Relaxed point defects in Hf2AlN (P63/mmc)

Each is one defect in a periodic cell, named by the atoms that it adds and removes. Nearby atoms may have rearranged, and its site needn't be the most stable one. Unless it was free, the lattice is the bulk crystal's, which may come from another functional.

F in place of one N atom (Al18FHf36N17), relaxed in PBEsol:
72
Lattice="-9.5087 0 0 4.7544 -8.2348 0 0 0 14.17" pbc="T T T"
N -3.178 -5.505 0
N 3.178 -5.505 0
N -4.754 -2.745 0.005
N -1.576 -2.73 0
N 1.576 -2.73 0
N -6.357 0 0
N -3.152 0 0
F 0 0 0
Hf -3.085 -7.271 1.341
Hf 0 -7.317 1.264
Hf 3.085 -7.271 1.341
Hf -4.754 -4.582 1.258
Hf -1.582 -4.576 1.264
Hf 1.582 -4.576 1.264
Hf 0 -1.927 1.341
Hf -6.345 -1.827 1.258
Hf -3.164 -1.827 1.258
Al -6.341 -3.661 3.54
Al -3.168 -3.661 3.54
Al -4.754 -0.913 3.54
Al -4.754 -6.395 3.555
Al -1.573 -6.398 3.561
Al 1.573 -6.398 3.561
Al 0 -3.674 3.561
Al -7.915 -0.92 3.555
Al -1.593 -0.92 3.555
Hf -3.171 -7.32 5.818
Hf 0 -7.32 5.823
Hf 3.171 -7.32 5.818
Hf -4.754 -4.573 5.824
Hf -1.585 -4.575 5.823
Hf 1.585 -4.575 5.823
Hf -6.337 -1.831 5.824
Hf -3.171 -1.831 5.824
Hf 0 -1.829 5.818
N -3.17 -5.491 7.085
N 0 -5.49 7.081
N 3.17 -5.491 7.085
N -4.754 -2.745 7.089
N -1.584 -2.744 7.085
N 1.584 -2.744 7.085
N -6.341 0 7.085
N -3.168 0 7.085
N 0 0 7.085
Hf -1.583 -6.404 8.346
Hf 1.583 -6.404 8.346
Hf -6.339 -3.66 8.347
Hf -3.17 -3.66 8.347
Hf 0 -3.662 8.346
Hf -4.754 -0.915 8.347
Hf -4.754 -6.406 8.352
Hf -7.925 -0.914 8.352
Hf -1.584 -0.914 8.352
Al -3.161 -7.315 10.615
Al 0 -7.322 10.63
Al 3.161 -7.315 10.615
Al -4.754 -4.561 10.609
Al -1.587 -4.574 10.63
Al 1.587 -4.574 10.63
Al -6.327 -1.837 10.609
Al -3.181 -1.837 10.609
Al 0 -1.84 10.615
Hf -4.754 -6.308 12.829
Hf -7.84 -0.964 12.829
Hf -1.669 -0.964 12.829
Hf -1.591 -6.408 12.912
Hf 1.591 -6.408 12.912
Hf -6.337 -3.658 12.906
Hf -3.172 -3.658 12.906
Hf 0 -3.653 12.912
Hf -4.754 -0.918 12.906
N 0 -5.49 14.165
